Relaxed structures from a DFT study of Ga on As's site at the Ga core of the 90° Shockley partial in GaAs (F-43m)

They can include metastable forms and reference structures, such as a clean host or a free molecule. Learned potentials proposed many of the starting structures, and made any amorphous part.

The defect in the dipole's cell (As287Ga289), relaxed in r2SCAN:
576
Lattice="19.6274 -19.6999 0.0151 21.968 19.6999 -0.0305 0 0 16.0337" pbc="T T T"
Ga 22.714 -15.985 0.013
As 15.679 -13.529 0.011
As 22.621 -13.531 0.008
Ga 18.001 -12.706 0.012
As 10.989 -10.266 0.029
As 17.97 -10.247 0.009
Ga 20.289 -9.43 0.007
As 20.327 -6.973 0.007
As 27.202 -6.991 0
Ga 22.644 -6.152 0.003
Ga 29.504 -6.203 0.019
Ga 15.709 -6.138 0.002
As 36.22 -3.797 -0.011
As 15.852 -3.684 0.003
As 22.768 -3.692 0.002
As 29.561 -3.745 0.012
Ga 3.776 -2.859 0.018
Ga 18.206 -2.867 0.006
Ga 25.086 -2.863 -0.006
As 18.544 -0.422 0.004
Ga 1.095 0.421 0.019
As 35.444 2.826 0.005
As 21.146 2.871 -0.003
As 14.361 2.998 -0.009
Ga 16.644 3.748 -0.001
Ga 23.475 3.708 -0.006
Ga 37.754 3.714 -0.011
As 30.603 6.104 0.031
As 16.711 6.184 0.006
As 23.584 6.163 -0.002
Ga 19.004 6.989 -0.002
Ga 25.913 6.977 0
Ga 32.943 6.951 0.005
As 12.133 9.409 -0.013
As 19.022 9.435 0.003
As 25.949 9.438 -0.005
Ga 14.429 10.202 0.026
Ga 21.318 10.262 -0.007
Ga 28.276 10.261 0.003
As 21.277 12.717 -0.01
As 28.25 12.727 -0.017
Ga 16.685 13.461 -0.009
Ga 23.581 13.539 -0.015
As 23.448 15.996 -0.019
Ga 18.839 16.799 -0.017
As 3.439 -0.408 0.07
Ga 7.923 0.402 0.051
Ga 30.587 3.62 0.086
As 14.402 12.641 0.069
Ga 31.869 -3.017 0.215
Ga 13.898 0.613 0.263
As 32.426 -0.628 0.724
Ga 11.648 0.604 1.296
As 34.719 -0.619 1.741
As 12.236 -3.568 1.845
Ga 12.182 -6.048 1.938
As 28.792 -0.475 1.949
Ga 24.332 0.427 1.933
As 10.972 2.926 1.892
Ga 8.705 7.007 1.945
As 16.98 -16.815 2.011
Ga 19.285 -15.982 2.016
As 19.17 -13.531 2.012
As 26.047 -13.509 1.989
Ga 14.473 -12.741 2.017
Ga 21.475 -12.71 2.011
As 14.469 -10.26 2.011
As 21.441 -10.257 2.008
As 28.306 -10.261 1.989
Ga 30.615 -9.512 2.001
Ga 9.818 -9.38 2.022
Ga 16.804 -9.431 2.016
Ga 23.743 -9.434 2.008
As 30.604 -7.084 2.008
As 16.845 -6.964 2.021
As 23.772 -6.982 2.006
As 9.825 -6.881 2.002
Ga 19.181 -6.15 2.014
Ga 26.075 -6.175 2.001
As 5.021 -3.673 2.011
As 19.316 -3.691 2.022
As 26.169 -3.718 1.998
Ga 35.099 -3.038 2.008
Ga 21.651 -2.857 2.004
Ga 28.471 -2.933 2.013
Ga 7.338 -2.786 2.022
Ga 14.688 -2.81 1.975
As 21.979 -0.409 1.986
Ga 17.504 0.411 2.031
Ga 39.267 0.433 1.971
As 4.237 2.875 1.996
As 17.719 2.868 2.005
As 24.64 2.874 1.987
Ga 34.155 3.573 2.011
Ga 6.494 3.75 1.961
Ga 20.021 3.698 2.004
Ga 27.011 3.673 1.997
Ga 13.214 3.816 1.969
As 27.091 6.142 1.999
As 34.104 6.072 2
As 13.27 6.235 2.001
As 20.129 6.153 2.003
Ga 29.438 6.948 2.039
Ga 15.574 6.981 2.01
Ga 22.437 6.987 2.002
As 15.58 9.417 2.026
As 22.473 9.445 2
As 29.464 9.436 2.011
Ga 17.869 10.237 2.008
Ga 24.788 10.27 1.998
As 17.829 12.685 2.007
As 24.762 12.732 1.993
Ga 20.114 13.521 1.996
Ga 27.084 13.563 1.992
As 19.995 15.975 1.986
Ga 22.274 16.816 1.985
As 21.953 19.273 1.985
Ga 32.888 -6.306 2.115
As 15.214 -0.4 2.061
Ga 4.643 0.427 2.057
As 31.709 2.772 2.138
As 32.849 -3.875 2.239
As 7.029 -0.339 2.193
Ga 31.034 0.398 2.455
As 11.757 -0.362 3.634
Ga 11.201 -2.752 3.916
As 38.07 -0.432 3.912
Ga 27.649 0.407 3.903
Ga 35.688 0.413 3.878
Ga 9.861 3.793 3.923
As 9.846 6.226 3.941
As 20.439 -16.823 4.017
Ga 22.731 -15.994 4.019
As 15.678 -13.542 4.014
As 22.619 -13.544 4.014
Ga 18 -12.716 4.013
Ga 24.911 -12.725 4.007
As 17.975 -10.259 4.012
As 24.866 -10.278 4.008
As 10.979 -10.249 4.025
Ga 27.161 -9.481 3.998
Ga 13.306 -9.383 4.005
Ga 20.292 -9.438 4.011
As 20.332 -6.982 4.01
As 27.158 -7.047 4.005
As 13.323 -6.894 3.983
Ga 29.467 -6.337 4.011
Ga 22.644 -6.154 4.007
Ga 15.682 -6.106 4.021
Ga 8.676 -6.003 4.026
As 29.459 -3.921 4.001
As 36.228 -3.771 4.031
As 22.769 -3.699 4.003
As 15.777 -3.64 4.031
As 8.701 -3.494 4.032
Ga 3.792 -2.874 4.017
Ga 25.08 -2.875 3.998
Ga 18.163 -2.847 4.018
As 3.445 -0.421 4.015
As 25.352 -0.422 3.973
Ga 1.123 0.422 3.993
Ga 14.058 0.394 4.048
Ga 20.876 0.421 4.022
As 28.151 2.831 4.024
As 14.286 2.868 3.958
As 21.158 2.872 4.003
As 35.417 2.853 3.995
As 7.576 2.987 3.99
Ga 16.582 3.681 4.003
Ga 23.489 3.704 3.995
Ga 37.753 3.701 3.977
As 16.682 6.137 4.012
As 23.598 6.165 4
Ga 12.136 7.012 4.003
Ga 18.981 6.959 4.006
Ga 25.928 6.989 4.001
Ga 32.94 6.953 4.007
As 12.127 9.439 4.009
As 19.011 9.412 4.007
As 25.971 9.459 4
Ga 14.436 10.19 4.038
Ga 21.309 10.249 4.005
Ga 28.303 10.303 4.009
As 21.272 12.706 3.999
As 28.307 12.789 3.998
Ga 16.685 13.478 4.018
Ga 23.575 13.53 3.995
As 23.459 15.986 3.986
Ga 18.841 16.816 3.98
As 18.528 -0.405 4.075
Ga 30.571 3.615 4.132
As 30.597 6.102 4.072
As 14.419 12.619 4.078
Ga 31.666 -3.046 4.243
Ga 8.081 0.597 4.289
As 31.154 -0.641 4.77
Ga 10.319 0.591 5.342
As 28.852 -0.623 5.762
As 34.773 -0.483 5.925
Ga 39.243 0.421 5.925
As 10.941 2.919 5.908
As 16.957 -16.824 6.014
Ga 19.269 -15.994 6.017
As 19.16 -13.539 6.02
As 26.045 -13.509 6.025
Ga 14.509 -12.699 6.016
Ga 21.468 -12.72 6.018
As 21.432 -10.265 6.017
As 28.308 -10.264 6.001
As 14.488 -10.233 6.003
Ga 30.609 -9.488 6.03
Ga 9.819 -9.386 6.035
Ga 16.819 -9.422 6.012
Ga 23.734 -9.445 6.009
As 30.602 -7.057 6.038
As 16.859 -6.963 6.007
As 23.757 -6.995 6.013
As 9.826 -6.887 6.039
Ga 26.061 -6.205 6.011
Ga 12.179 -6.05 6.013
Ga 19.192 -6.15 6.011
As 26.129 -3.758 6.011
As 4.994 -3.706 6.029
As 19.327 -3.696 6.004
As 12.223 -3.564 6.018
Ga 28.426 -3.027 5.986
Ga 21.66 -2.863 6.006
Ga 35.071 -2.946 6.017
As 21.995 -0.416 6.016
Ga 24.31 0.439 5.997
As 4.232 2.879 6.014
As 17.698 2.864 6.012
As 24.624 2.884 6.008
Ga 6.5 3.75 6.02
Ga 13.234 3.709 5.973
Ga 20.015 3.686 6.004
Ga 26.978 3.701 6.001
Ga 34.235 3.689 6.033
As 20.124 6.146 6.009
As 34.158 6.149 6.004
As 13.256 6.159 5.991
As 27.079 6.162 6.014
Ga 8.71 6.998 5.962
Ga 15.554 6.955 6.018
Ga 22.435 6.975 6.004
Ga 29.423 6.976 6.049
As 15.573 9.397 6.038
As 22.469 9.434 6.006
As 29.458 9.454 6.024
Ga 17.867 10.217 6.011
Ga 24.785 10.255 6.006
As 17.836 12.664 6.009
As 24.751 12.715 6
Ga 20.114 13.525 6.001
Ga 27.07 13.538 6.004
As 19.996 15.984 5.985
Ga 22.277 16.825 5.982
As 21.968 19.285 5.96
Ga 32.896 -6.295 6.092
Ga 7.295 -2.809 6.059
Ga 14.644 -2.782 6.063
As 6.747 -0.403 6.098
Ga 4.464 0.418 6.056
Ga 17.329 0.419 6.072
As 32.862 -3.861 6.172
As 14.935 -0.331 6.199
As 31.908 2.824 6.15
Ga 32.548 0.442 6.458
As 10.211 -0.392 7.658
As 25.51 -0.422 7.938
Ga 27.9 0.418 7.897
Ga 35.925 0.391 7.879
Ga 9.877 3.77 7.929
As 20.425 -16.822 8.025
Ga 22.714 -15.987 8.022
As 15.679 -13.529 8.025
As 22.621 -13.532 8.022
Ga 18.001 -12.706 8.026
Ga 24.906 -12.68 8.015
As 10.991 -10.268 8.027
As 17.97 -10.247 8.023
As 24.879 -10.237 8.016
Ga 13.318 -9.414 8.012
Ga 20.29 -9.43 8.02
Ga 27.183 -9.44 8.005
As 20.327 -6.973 8.021
As 27.202 -6.992 8.016
As 13.362 -6.941 7.992
Ga 22.644 -6.152 8.018
Ga 29.504 -6.203 8.035
Ga 15.711 -6.138 8.015
As 36.22 -3.797 8.002
As 15.854 -3.683 8.006
As 22.768 -3.692 8.016
As 29.561 -3.745 8.029
Ga 3.771 -2.859 8.021
Ga 18.206 -2.866 8.011
Ga 25.086 -2.863 8.009
Ga 10.844 -2.777 7.967
As 18.545 -0.422 8.015
As 38.22 -0.437 7.962
Ga 1.091 0.42 8.034
Ga 20.862 0.423 7.999
As 35.444 2.826 8.017
As 7.631 2.877 8.005
As 21.147 2.871 8.012
As 28.186 2.856 7.982
As 14.364 3 8.009
Ga 23.475 3.708 8.01
Ga 37.754 3.714 8.002
Ga 16.646 3.75 8.017
As 30.603 6.103 8.046
As 9.84 6.204 7.962
As 16.712 6.185 8.022
As 23.584 6.163 8.014
Ga 32.944 6.949 8.008
Ga 12.14 6.976 7.993
Ga 19.005 6.989 8.015
Ga 25.913 6.976 8.02
As 12.132 9.407 8.003
As 19.022 9.436 8.019
As 25.949 9.437 8.017
Ga 14.428 10.201 8.042
Ga 21.318 10.261 8.01
Ga 28.277 10.259 8.033
As 21.277 12.717 8.007
As 28.25 12.725 8.02
Ga 16.684 13.461 8.006
Ga 23.58 13.537 8.006
As 23.445 15.994 7.992
Ga 18.839 16.798 7.992
Ga 8.608 -6.131 8.078
As 3.433 -0.409 8.092
Ga 7.921 0.394 8.069
Ga 30.586 3.62 8.101
As 14.401 12.641 8.084
As 8.514 -3.661 8.16
Ga 31.869 -3.017 8.232
Ga 13.896 0.617 8.29
As 32.427 -0.628 8.74
Ga 11.659 0.612 9.341
As 34.72 -0.617 9.757
As 12.294 -3.557 9.892
Ga 24.33 0.426 9.949
As 10.975 2.935 9.914
As 16.976 -16.814 10.026
Ga 19.279 -15.979 10.03
As 19.168 -13.528 10.027
As 26.045 -13.503 10.005
Ga 14.472 -12.741 10.031
Ga 21.472 -12.706 10.023
As 14.469 -10.26 10.025
As 21.439 -10.254 10.022
As 28.306 -10.259 10.005
Ga 30.615 -9.511 10.018
Ga 9.833 -9.414 10.035
Ga 16.803 -9.43 10.03
Ga 23.742 -9.433 10.023
As 30.605 -7.083 10.024
As 16.845 -6.963 10.035
As 23.77 -6.981 10.022
As 9.85 -6.946 10.045
Ga 26.075 -6.175 10.017
Ga 19.181 -6.15 10.027
Ga 12.183 -6.044 9.962
As 19.315 -3.69 10.032
As 26.168 -3.718 10.014
Ga 35.101 -3.037 10.023
Ga 21.649 -2.858 10.017
Ga 28.47 -2.933 10.029
Ga 14.713 -2.81 9.989
As 28.791 -0.476 9.965
As 21.977 -0.41 10
Ga 17.512 0.412 10.046
Ga 39.261 0.434 9.985
As 4.225 2.898 10.018
As 17.724 2.87 10.021
As 24.639 2.872 10.004
Ga 34.155 3.574 10.023
Ga 20.024 3.698 10.02
Ga 27.009 3.669 10.013
Ga 6.49 3.757 9.979
Ga 13.22 3.821 9.988
As 27.089 6.136 10.017
As 34.103 6.071 10.008
As 13.272 6.239 10.018
As 20.129 6.153 10.019
Ga 8.704 7.01 9.962
Ga 15.577 6.983 10.027
Ga 22.435 6.985 10.019
As 15.58 9.419 10.042
As 22.469 9.442 10.017
As 29.468 9.425 10.034
Ga 17.869 10.238 10.024
Ga 24.783 10.265 10.02
As 17.827 12.686 10.023
As 24.756 12.727 10.014
Ga 20.111 13.521 10.012
Ga 27.083 13.543 10.039
As 19.986 15.974 9.997
Ga 22.259 16.818 9.994
As 21.944 19.276 9.998
Ga 32.889 -6.305 10.131
As 4.945 -3.688 10.05
As 15.229 -0.395 10.076
Ga 4.608 0.457 10.085
Ga 29.437 6.943 10.057
Ga 7.182 -2.711 10.151
As 6.987 -0.277 10.226
As 31.708 2.772 10.154
As 32.851 -3.874 10.255
Ga 31.034 0.398 10.47
As 11.815 -0.345 11.659
Ga 11.174 -2.715 11.925
As 38.068 -0.429 11.93
Ga 27.647 0.406 11.92
Ga 35.687 0.415 11.896
Ga 9.867 3.808 11.942
As 20.429 -16.817 12.033
Ga 22.714 -15.973 12.036
As 15.675 -13.541 12.031
As 22.612 -13.528 12.03
Ga 17.998 -12.714 12.03
Ga 24.909 -12.719 12.024
As 10.989 -10.276 12.042
As 17.972 -10.256 12.03
As 24.865 -10.274 12.024
Ga 27.161 -9.479 12.015
Ga 13.307 -9.385 12.021
Ga 20.29 -9.437 12.028
As 20.33 -6.981 12.027
As 27.158 -7.045 12.022
As 13.331 -6.898 12.001
Ga 29.467 -6.336 12.028
Ga 22.642 -6.153 12.024
Ga 15.686 -6.106 12.037
Ga 8.7 -5.968 12.036
As 29.459 -3.92 12.017
As 36.228 -3.77 12.048
As 22.764 -3.698 12.02
As 15.796 -3.641 12.047
Ga 3.72 -2.875 12.042
Ga 25.077 -2.876 12.015
Ga 18.171 -2.849 12.034
As 3.415 -0.414 12.033
As 25.349 -0.423 11.99
Ga 1.104 0.429 12.01
Ga 20.877 0.419 12.039
As 28.15 2.828 12.041
As 14.304 2.885 11.975
As 21.157 2.869 12.02
As 35.413 2.857 12.012
As 7.578 3.015 12.008
Ga 16.594 3.692 12.019
Ga 23.486 3.699 12.012
Ga 37.75 3.703 11.994
As 16.687 6.144 12.029
As 9.849 6.238 11.959
As 23.593 6.158 12.017
Ga 32.945 6.939 12.024
Ga 12.14 7.018 12.02
Ga 18.984 6.962 12.023
Ga 25.921 6.979 12.018
As 12.129 9.444 12.026
As 19.01 9.413 12.024
As 25.963 9.443 12.017
Ga 21.306 10.248 12.022
Ga 28.29 10.291 12.026
As 21.264 12.703 12.016
As 28.329 12.759 12.017
Ga 16.685 13.48 12.035
Ga 23.565 13.526 12.014
As 23.409 15.981 12.003
Ga 18.84 16.819 11.997
Ga 8.852 -3.518 12.065
As 18.532 -0.406 12.092
Ga 14.086 0.419 12.065
Ga 30.57 3.612 12.149
As 30.598 6.096 12.089
Ga 14.438 10.192 12.055
As 14.42 12.621 12.095
Ga 31.668 -3.045 12.259
Ga 8.079 0.63 12.314
As 31.154 -0.64 12.787
Ga 10.334 0.592 13.328
As 28.852 -0.623 13.779
Ga 7.169 -2.737 13.903
As 34.774 -0.481 13.944
Ga 39.239 0.423 13.946
As 10.945 2.922 13.921
As 16.953 -16.822 14.033
Ga 19.265 -15.991 14.037
As 19.158 -13.537 14.039
As 26.044 -13.499 14.043
Ga 14.509 -12.699 14.036
Ga 21.465 -12.715 14.039
As 21.43 -10.262 14.036
As 28.309 -10.26 14.019
As 14.487 -10.233 14.023
Ga 30.61 -9.485 14.047
Ga 16.818 -9.421 14.033
Ga 23.733 -9.443 14.028
As 16.859 -6.962 14.027
As 23.756 -6.994 14.03
As 9.845 -6.945 14.029
Ga 26.06 -6.204 14.028
Ga 19.191 -6.15 14.031
Ga 12.178 -6.046 14.024
As 26.128 -3.758 14.028
As 4.931 -3.71 14.029
As 19.325 -3.695 14.027
As 12.278 -3.557 14.002
Ga 28.426 -3.027 14.002
Ga 21.658 -2.864 14.027
Ga 35.074 -2.945 14.035
As 21.993 -0.417 14.035
Ga 24.309 0.438 14.015
As 4.22 2.907 14.025
As 17.703 2.866 14.029
As 24.622 2.882 14.025
Ga 13.236 3.713 13.986
Ga 20.017 3.687 14.022
Ga 26.977 3.698 14.019
Ga 6.496 3.763 14.037
As 20.124 6.146 14.026
As 34.156 6.149 14.03
As 13.258 6.162 14.008
As 27.078 6.157 14.03
Ga 8.71 7.002 13.98
Ga 15.556 6.957 14.035
Ga 22.434 6.973 14.021
As 22.466 9.432 14.023
As 29.461 9.444 14.036
Ga 17.867 10.218 14.029
Ga 24.781 10.252 14.018
As 17.835 12.664 14.027
As 24.748 12.713 14.013
Ga 20.111 13.526 14.019
Ga 27.071 13.529 13.992
As 19.987 15.985 14.008
Ga 22.263 16.828 14.01
As 21.962 19.288 13.982
Ga 9.832 -9.415 14.053
As 30.602 -7.055 14.056
Ga 32.897 -6.293 14.11
Ga 14.667 -2.784 14.081
As 6.708 -0.348 14.111
Ga 17.337 0.42 14.091
Ga 4.435 0.455 14.059
Ga 34.234 3.69 14.056
Ga 29.421 6.972 14.066
As 15.573 9.399 14.056
As 32.864 -3.859 14.19
As 14.952 -0.331 14.214
As 31.908 2.823 14.169
Ga 32.549 0.442 14.477
As 10.205 -0.39 15.641
As 8.505 -3.658 15.926
Ga 10.837 -2.783 15.885
Ga 27.901 0.418 15.915
Ga 35.926 0.392 15.901
Ga 9.878 3.771 15.939
As 20.426 -16.822 16.042
Ga 24.906 -12.678 16.035
As 24.879 -10.236 16.034
Ga 13.317 -9.414 16.033
Ga 27.183 -9.439 16.023
As 13.361 -6.942 16.006
Ga 8.607 -6.124 16.003
As 25.51 -0.422 15.956
As 38.22 -0.437 15.983
Ga 20.861 0.422 16.02
As 7.633 2.881 16.013
As 28.187 2.856 16
As 9.842 6.205 15.978
Ga 12.14 6.978 16.009
